Relaxed structures from a DFT study of an ordered monolayer of the silanetriol C2H8O3Si (O-H* + R-Si(OH)3 → O-Si(OH)2R* + H2O, R = ethyl) on α-quartz SiO2(0001) with 9.7 geminal silanols per nm²

They can include metastable forms, forms that only their symmetry keeps from distorting, and reference structures, such as a clean host or a free molecule. Many lattices were held, and may come from another functional. Learned potentials proposed many of the starting structures, and made any amorphous part.

A slab (2 C, 10 H, 14 O and 6 Si atoms), relaxed in rev-vdW-DF2 with the first 8 atoms held:
32
Lattice="-0.9199 4.7798 0 -4.5994 1.5933 0 0 0 36" pbc="T T F"
H -4.596 2.296 1.009
O -4.301 3.221 1
H -2.565 3.192 1.192
O -1.658 3.46 1.441
Si -0.493 2.562 2.098
O -4.122 5.293 2.697
O -0.869 1.538 3.291
Si -2.135 0.739 3.89
O -2.544 4.099 4.495
O -2.843 1.564 5.107
Si -2.886 3.071 5.714
O -4.357 3.357 6.334
O -1.807 3.263 6.916
Si -5.09 4.156 7.553
O -4.133 5.309 8.194
O -0.83 1.502 8.746
Si -2.974 5.4 9.339
O -2.347 3.927 9.719
H -2.95 3.262 10.127
O -2.614 1.33 10.711
H -1.696 4.177 11.308
O -4.112 3.886 11.907
H -4.737 3.168 12.143
O -1.209 4.432 12.137
Si -4.242 5.512 12.105
H -2.497 2.491 13.575
H -1.511 1.022 13.726
C -2.546 1.391 13.659
C -4.244 5.756 14.923
H -5.282 6.124 14.902
H -4.287 4.658 15.03
H -2.845 1.377 15.831

A slab (2 C, 10 H, 14 O and 6 Si atoms), relaxed in rev-vdW-DF2 with the first 8 atoms held:
32
Lattice="-0.9199 4.7798 0 -4.5994 1.5933 0 0 0 36" pbc="T T F"
H -4.596 2.296 1.009
O -4.301 3.221 1
H -2.565 3.192 1.192
O -1.658 3.46 1.441
Si -0.493 2.562 2.098
O -4.122 5.293 2.697
O -0.869 1.538 3.291
Si -2.135 0.739 3.89
O -2.539 4.102 4.496
O -2.846 1.565 5.103
Si -2.863 3.072 5.717
O -4.312 3.369 6.371
O -1.782 3.237 6.909
Si -0.518 2.48 7.589
O -4.332 5.2 8.431
O -0.981 1.323 8.642
Si -2.4 1.18 9.421
O -2.89 2.714 9.743
H -3.638 2.812 10.401
O -3.153 5.237 10.869
H -1.841 3.183 10.997
O -1.391 3.555 11.816
O -4.505 2.949 11.881
H -4.831 3.892 11.933
Si -2.057 5.043 12.08
H -2.269 1.501 13.828
H -3.728 4.597 13.818
C -2.831 5.236 13.757
H -4.642 2.36 14.872
H -1.528 3.863 14.866
C -1.864 4.912 14.908
H -2.34 5.068 15.889

A slab (2 C, 10 H, 14 O and 6 Si atoms), relaxed in rev-vdW-DF2 with the first 8 atoms held:
32
Lattice="-0.9199 4.7798 0 -4.5994 1.5933 0 0 0 36" pbc="T T F"
H -4.596 2.296 1.009
O -4.301 3.221 1
H -2.565 3.192 1.192
O -1.658 3.46 1.441
Si -0.493 2.562 2.098
O -4.122 5.293 2.697
O -0.869 1.538 3.291
Si -2.135 0.739 3.89
O -2.54 4.1 4.493
O -2.843 1.564 5.105
Si -2.858 3.072 5.717
O -4.304 3.369 6.378
O -1.773 3.238 6.905
Si -0.522 2.469 7.593
O -4.35 5.178 8.463
O -0.995 1.298 8.625
Si -2.4 1.162 9.429
O -2.885 2.698 9.75
H -3.623 2.803 10.419
O -3.13 5.224 10.876
H -1.814 3.177 10.979
O -1.355 3.547 11.794
O -4.491 2.945 11.895
H -4.829 3.886 11.94
Si -2.031 5.026 12.082
H -2.399 1.371 13.818
H -3.6 4.405 13.838
C -2.811 5.171 13.763
H -1.235 4.073 14.835
H -4.754 2.652 14.927
C -1.805 5.014 14.917
H -2.312 5.007 15.894

A slab (4 H, 12 O and 5 Si atoms), relaxed in rev-vdW-DF2 with the first 8 atoms held:
21
Lattice="-0.9199 4.7798 0 -4.5994 1.5933 0 0 0 36" pbc="T T F"
H -4.596 2.296 1.009
O -4.301 3.221 1
H -2.565 3.192 1.192
O -1.658 3.46 1.441
Si -0.493 2.562 2.098
O -4.122 5.293 2.697
O -0.869 1.538 3.291
Si -2.135 0.739 3.89
O -2.568 4.093 4.498
O -2.83 1.563 5.112
Si -2.879 3.067 5.723
O -4.358 3.281 6.371
O -1.767 3.304 6.893
Si -5.046 4.201 7.53
O -3.965 5.297 8.047
O -0.864 1.753 8.852
Si -2.131 0.861 9.36
O -2.31 4.395 10.106
H -2.713 3.504 10.285
H -4.023 1.586 10.381
O -3.055 1.787 10.369

A slab (4 C, 24 H, 40 O and 17 Si atoms), relaxed in rev-vdW-DF2 with the first 24 atoms held:
85
Lattice="-12.8783 0 0 0.9199 -4.7798 0 0 0 36" pbc="T T F"
O -7.061 -4.745 1
H -11.955 -4.077 1.009
O -11.66 -3.152 1
H -3.676 -2.483 1.009
O -3.381 -1.558 1
H -8.275 -0.89 1.009
H -5.324 -4.774 1.192
H -9.924 -3.181 1.192
H -1.645 -1.588 1.192
O -4.417 -4.506 1.441
O -9.017 -2.913 1.441
O -0.738 -1.32 1.441
Si -7.852 -3.812 2.098
Si 0.427 -2.218 2.098
Si -4.173 -0.625 2.098
O -2.282 -4.266 2.697
O -6.881 -2.673 2.697
O -11.481 -1.08 2.697
O 0.051 -3.242 3.291
O -4.549 -1.649 3.291
O -9.148 -0.056 3.291
Si -1.215 -4.04 3.89
Si -5.814 -2.447 3.89
Si -10.414 -0.854 3.89
O -5.331 -3.88 4.485
O -9.915 -2.263 4.523
O -1.615 -0.687 4.481
O -1.912 -3.229 5.107
O -6.525 -1.633 5.11
O -11.115 -0.006 5.11
Si -1.971 -1.718 5.69
Si -6.581 -0.124 5.707
Si -10.224 -3.289 5.754
O -3.485 -1.487 6.234
O -7.121 -4.659 6.368
O -11.678 -2.989 6.427
O -4.561 -4.684 6.886
O -9.107 -3.086 6.926
O -0.921 -1.508 6.916
Si -4.145 -0.624 7.446
Si -7.824 -3.83 7.587
Si 0.414 -2.151 7.587
O -2.156 -4.301 7.957
O -6.789 -2.749 8.231
O -11.568 -0.941 8.215
O -4.466 -1.599 8.706
O 0.016 -3.128 8.834
O -9.153 -0.065 8.792
Si -1.265 -4.016 9.294
Si -5.628 -2.525 9.352
Si -10.427 -0.871 9.389
O -4.803 -3.871 9.822
O -9.898 -2.376 9.791
H -2.06 -1.491 10.001
O -1.652 -0.576 10.048
H -3.157 -3.389 10.287
O -2.202 -3.102 10.307
H -10.599 -2.848 10.325
H -5.264 -4.539 10.382
O -6.239 -1.766 10.67
O -10.957 -0.208 10.772
H -9.029 -2.096 11.267
H -0.873 -0.997 11.572
O -11.621 -3.27 11.677
O -6.77 -4.011 11.877
Si -6.942 -2.384 12.048
Si -10.97 -4.715 12.102
H -7.403 -4.741 12.059
H -12.271 -2.644 12.093
O -8.514 -1.882 12.097
O -0.18 -1.099 12.278
H -9.143 -3.988 13.534
H -6.016 -0.653 13.491
H -5.045 -2.13 13.552
C -6.083 -1.752 13.565
C -9.965 -4.713 13.661
H -10.412 -0.926 13.766
H -11.236 -3.354 14.829
C -10.787 -4.358 14.912
C -6.788 -2.163 14.87
H -7.815 -1.765 14.911
H -6.856 -3.26 14.966
H -12.528 -0.294 15.069
H -10.159 -4.363 15.816
H -6.249 -1.789 15.754

A slab (4 C, 24 H, 40 O and 17 Si atoms), relaxed in rev-vdW-DF2 with the first 24 atoms held:
85
Lattice="-8.2789 -1.5933 0 5.5193 -6.3731 0 0 0 36" pbc="T T F"
H -2.756 -7.263 1.009
O -2.461 -6.338 1
H 0.924 -4.077 1.009
O 1.218 -3.152 1
H -3.676 -2.483 1.009
O -3.381 -1.558 1
H -0.725 -6.367 1.192
H -5.324 -4.774 1.192
H -1.645 -1.588 1.192
O 0.182 -6.099 1.441
O -4.417 -4.506 1.441
O -0.738 -1.32 1.441
Si 1.347 -6.998 2.098
Si -3.253 -5.405 2.098
Si 0.427 -2.218 2.098
O 2.318 -5.86 2.697
O -2.282 -4.266 2.697
O -6.881 -2.673 2.697
O -3.629 -6.429 3.291
O 0.051 -3.242 3.291
O -4.549 -1.649 3.291
Si 3.385 -5.634 3.89
Si -1.215 -4.04 3.89
Si -5.814 -2.447 3.89
O -0.746 -5.475 4.493
O -5.297 -3.861 4.501
O -1.634 -0.684 4.493
O 2.694 -4.794 5.109
O -1.893 -3.223 5.12
O -6.538 -1.631 5.103
Si -1.071 -6.501 5.717
Si 2.667 -3.29 5.731
Si -1.955 -1.715 5.712
O -3.457 -1.508 6.3
O -2.526 -6.26 6.399
O 1.198 -3.009 6.372
O 0.044 -6.287 6.883
O -4.511 -4.663 6.915
O -0.874 -1.482 6.91
Si 1.37 -6.995 7.477
Si 0.469 -2.141 7.547
Si -3.217 -5.378 7.59
O 2.419 -5.858 7.97
O -6.825 -2.577 8.134
O -2.156 -4.296 8.177
O 0.098 -3.102 8.806
O -4.492 -1.542 8.776
O -3.652 -6.318 8.854
Si 3.325 -5.593 9.293
Si -5.722 -2.453 9.342
Si -1.1 -4.032 9.393
O -5.071 -3.84 9.846
O -0.296 -5.349 9.947
O -1.56 -0.571 9.967
H -5.566 -4.674 10.063
H -2.043 -1.415 10.14
H -0.694 -6.206 10.236
H 1.457 -4.959 10.379
O 2.425 -4.734 10.378
O -1.861 -3.233 10.598
O -6.395 -1.624 10.602
H -0.703 -0.253 11.374
H -4.095 -4.436 11.985
Si -6.88 -2.006 12.159
O -0.223 -0.152 12.245
Si -1.969 -3.36 12.276
H -2.889 -5.621 12.401
O 1.565 -2.055 12.418
H -5.816 -4.023 12.491
C -3.262 -4.622 12.687
H 0.257 -3.227 12.777
O -2.467 -1.88 12.8
O -0.522 -3.828 12.883
H -1.774 -1.192 12.909
H -0.454 -6.305 13.072
H -4.861 -1.278 13.285
C -0.408 -7.368 13.374
C -3.719 -4.636 14.155
H -4.477 -5.417 14.334
H -4.146 -3.667 14.457
C -0.897 -7.532 14.824
H -2.873 -4.838 14.83
H -1.952 -7.236 14.929
H -6.332 -2.203 15.166
H -0.305 -6.908 15.51

A slab (4 C, 24 H, 40 O and 17 Si atoms), relaxed in rev-vdW-DF2 with the first 24 atoms held:
85
Lattice="-12.8783 0 0 0.9199 -4.7798 0 0 0 36" pbc="T T F"
O -7.061 -4.745 1
H -11.955 -4.077 1.009
O -11.66 -3.152 1
H -3.676 -2.483 1.009
O -3.381 -1.558 1
H -8.275 -0.89 1.009
H -5.324 -4.774 1.192
H -9.924 -3.181 1.192
H -1.645 -1.588 1.192
O -4.417 -4.506 1.441
O -9.017 -2.913 1.441
O -0.738 -1.32 1.441
Si -7.852 -3.812 2.098
Si 0.427 -2.218 2.098
Si -4.173 -0.625 2.098
O -2.282 -4.266 2.697
O -6.881 -2.673 2.697
O -11.481 -1.08 2.697
O 0.051 -3.242 3.291
O -4.549 -1.649 3.291
O -9.148 -0.056 3.291
Si -1.215 -4.04 3.89
Si -5.814 -2.447 3.89
Si -10.414 -0.854 3.89
O -5.348 -3.882 4.492
O -9.914 -2.266 4.517
O -1.608 -0.685 4.478
O -1.908 -3.227 5.107
O -6.529 -1.631 5.108
O -11.108 -0.009 5.113
Si -1.96 -1.714 5.69
Si -6.591 -0.126 5.716
Si -10.217 -3.29 5.75
O -3.472 -1.478 6.231
O -7.124 -4.676 6.402
O -11.678 -3.005 6.416
O -4.555 -4.68 6.878
O -9.104 -3.078 6.924
O -0.903 -1.503 6.912
Si -4.138 -0.613 7.439
Si -7.825 -3.815 7.604
Si -12.449 -2.158 7.577
O -2.151 -4.284 7.944
O -6.775 -2.732 8.219
O -11.521 -0.976 8.202
O -4.452 -1.587 8.699
O -8.26 -4.778 8.841
O 0.029 -3.123 8.833
Si -1.275 -3.982 9.284
Si -5.612 -2.516 9.341
Si -10.434 -0.85 9.421
O -4.785 -3.866 9.796
O -9.787 -2.297 9.862
H -2.025 -1.456 10.08
O -1.671 -0.513 10.084
H -3.158 -3.331 10.269
H -10.387 -2.967 10.271
O -2.203 -3.043 10.283
H -5.247 -4.517 10.376
O -6.207 -1.764 10.669
O -11.093 -0.116 10.734
H -8.961 -2.064 11.382
H -0.995 -0.286 11.598
O -6.731 -4.026 11.799
O -11.688 -2.308 11.922
Si -6.858 -2.41 12.06
H -8.187 -0.013 12.106
O -8.411 -1.861 12.191
Si -11.742 -0.691 12.178
H -12.168 -3.06 12.342
O -0.394 -0.103 12.375
H -8.896 -4.458 13.345
H -4.864 -2.154 13.428
C -5.923 -1.868 13.564
H -5.937 -0.765 13.617
C -10.794 -0.073 13.661
H -10.433 -3.98 14.037
H -9.961 -1.927 14.45
H -6.463 -3.588 14.819
C -10.605 -1.102 14.785
C -6.487 -2.486 14.856
H -7.535 -2.186 15.018
H -11.565 -1.531 15.114
H -5.909 -2.174 15.739
H -10.133 -0.64 15.668

A slab (12 H, 36 O and 15 Si atoms), relaxed in rev-vdW-DF2 with the first 24 atoms held:
63
Lattice="-12.8783 0 0 0.9199 -4.7798 0 0 0 36" pbc="T T F"
O -7.061 -4.745 1
H -11.955 -4.077 1.009
O -11.66 -3.152 1
H -3.676 -2.483 1.009
O -3.381 -1.558 1
H -8.275 -0.89 1.009
H -5.324 -4.774 1.192
H -9.924 -3.181 1.192
H -1.645 -1.588 1.192
O -4.417 -4.506 1.441
O -9.017 -2.913 1.441
O -0.738 -1.32 1.441
Si -7.852 -3.812 2.098
Si 0.427 -2.218 2.098
Si -4.173 -0.625 2.098
O -2.282 -4.266 2.697
O -6.881 -2.673 2.697
O -11.481 -1.08 2.697
O 0.051 -3.242 3.291
O -4.549 -1.649 3.291
O -9.148 -0.056 3.291
Si -1.215 -4.04 3.89
Si -5.814 -2.447 3.89
Si -10.414 -0.854 3.89
O -5.333 -3.878 4.49
O -9.935 -2.285 4.491
O -1.654 -0.691 4.491
O -1.897 -3.217 5.119
O -6.497 -1.625 5.12
O -11.095 -0.031 5.12
Si -10.213 -3.305 5.729
Si -1.933 -1.712 5.729
Si -6.533 -0.118 5.728
O -7.076 -4.689 6.411
O -11.675 -3.1 6.415
O -3.396 -1.504 6.413
O -4.474 -4.642 6.865
O -9.074 -3.048 6.866
O -0.795 -1.457 6.867
Si -7.769 -3.737 7.539
Si -12.369 -2.146 7.542
Si -4.089 -0.551 7.54
O -2.087 -4.231 8.047
O -6.688 -2.637 8.048
O -11.288 -1.044 8.047
O -8.211 -4.558 8.876
O 0.066 -2.963 8.88
O -4.533 -1.369 8.877
Si -1.193 -3.875 9.371
Si -5.791 -2.282 9.368
Si -10.39 -0.69 9.368
O -5.044 -3.531 10.104
O -9.642 -1.94 10.102
O -1.366 -0.344 10.108
H -5.448 -4.421 10.288
H -10.049 -2.828 10.288
H -1.772 -1.233 10.292
H -11.375 -4.761 10.382
O -10.407 -4.557 10.376
H -3.103 -3.166 10.378
O -2.135 -2.963 10.374
H -7.697 -1.572 10.379
O -6.729 -1.368 10.374
